Relaxed point defects in Zr3Ni (I-42m)

Each is one defect in a periodic cell, named by the atoms that it adds and removes. Nearby atoms may have rearranged, and its site needn't be the most stable one. Unless it was free, the lattice is the bulk crystal's, which may come from another functional.

One Zr vacancy (Ni12Zr35), relaxed in r2SCAN:
47
Lattice="0 10.6199 0 5.31 -5.31 8.3636 21.2398 0 16.7272" pbc="T T T"
Zr 1.407 1.436 1.346
Zr 1.611 4.947 2.483
Ni 3.044 -0.17 2.858
Zr 4.225 4.246 3.991
Zr 3.017 7.352 4.158
Zr 6.675 0.047 5.45
Ni 5.204 2.203 5.506
Ni 5.297 8.4 5.545
Zr 3.754 -0.04 5.585
Zr 7.492 7.344 6.841
Zr 8.336 2.12 7.012
Zr 6.333 4.284 6.996
Zr 9.188 9.604 7.344
Zr 5.274 -1.449 8.261
Zr 9.168 5.181 8.296
Ni 8.675 -2.036 9.767
Zr 9.587 1.115 9.816
Zr 7.402 3.226 9.814
Zr 11.565 9.634 9.801
Zr 10.379 6.849 10.945
Zr 10.587 3.811 11.133
Ni 12.796 5.333 11.106
Zr 11.613 1.036 12.401
Zr 12.659 -2.172 12.489
Zr 13.77 3.222 12.483
Zr 14.828 6.326 12.7
Zr 15.901 -1.553 13.931
Ni 13.735 -0.055 13.888
Zr 15.896 1.466 13.875
Zr 16.853 6.266 15.311
Zr 19.126 8.484 15.29
Zr 17.989 3.102 15.378
Ni 15.839 2.167 16.636
Ni 15.992 -2.202 16.696
Zr 17.463 0 16.696
Ni 18.986 5.321 16.718
Zr 21.224 6.774 16.731
Zr 18.151 -3.094 18.073
Zr 20.31 -0.897 18.073
Zr 19.079 2.19 18.124
Ni 21.224 -3.082 19.513
Zr 19.8 5.303 19.464
Ni 21.047 3.017 19.578
Zr 23.295 2.068 20.916
Zr 22.235 -0.975 21.005
Ni 23.394 5.225 22.209
Zr 25.581 -4.202 23.759

One Ni vacancy (Ni11Zr36), relaxed in r2SCAN:
47
Lattice="0 10.6199 0 5.31 -5.31 8.3636 21.2398 0 16.7272" pbc="T T T"
Zr 1.063 1.099 1.288
Zr 4.306 4.227 4.094
Zr 3.189 7.313 4.281
Zr 3.816 -0.007 5.613
Zr 6.786 0.02 5.567
Ni 5.294 2.177 5.562
Ni 5.298 8.423 5.586
Zr 7.463 7.489 6.929
Zr 8.49 2.138 7.008
Zr 6.362 4.268 7.092
Ni 7.507 0.046 8.346
Zr 9.125 5.317 8.326
Ni 10.604 3.133 8.377
Zr 8.499 -2.003 9.658
Zr 9.616 1.083 9.845
Zr 7.492 3.18 9.853
Zr 11.658 9.587 9.859
Zr 10.578 6.768 11.105
Zr 10.578 3.852 11.198
Ni 12.825 5.31 11.151
Zr 11.658 1.033 12.444
Zr 13.762 3.183 12.517
Zr 12.749 -2.178 12.57
Zr 14.972 6.331 12.578
Zr 15.923 -1.488 13.92
Ni 13.706 -0.005 13.945
Zr 15.909 1.481 13.934
Zr 14.959 4.302 15.206
Zr 16.981 6.352 15.211
Zr 19.11 8.482 15.295
Zr 18.083 3.131 15.374
Zr 17.406 -0.02 16.736
Ni 15.918 2.197 16.717
Zr 21.218 3.829 16.733
Ni 19.016 5.315 16.722
Zr 21.233 6.798 16.747
Zr 18.059 -3.132 18.096
Zr 20.282 -1.021 18.088
Zr 19.072 2.127 18.149
Ni 21.232 -3.123 19.517
Ni 21.232 3.123 19.513
Zr 19.72 5.31 19.515
Zr 22.697 5.31 19.515
Zr 23.422 2.13 20.813
Zr 22.303 -1.099 21.015
Ni 23.436 5.264 22.32
Zr 25.579 -4.302 23.824
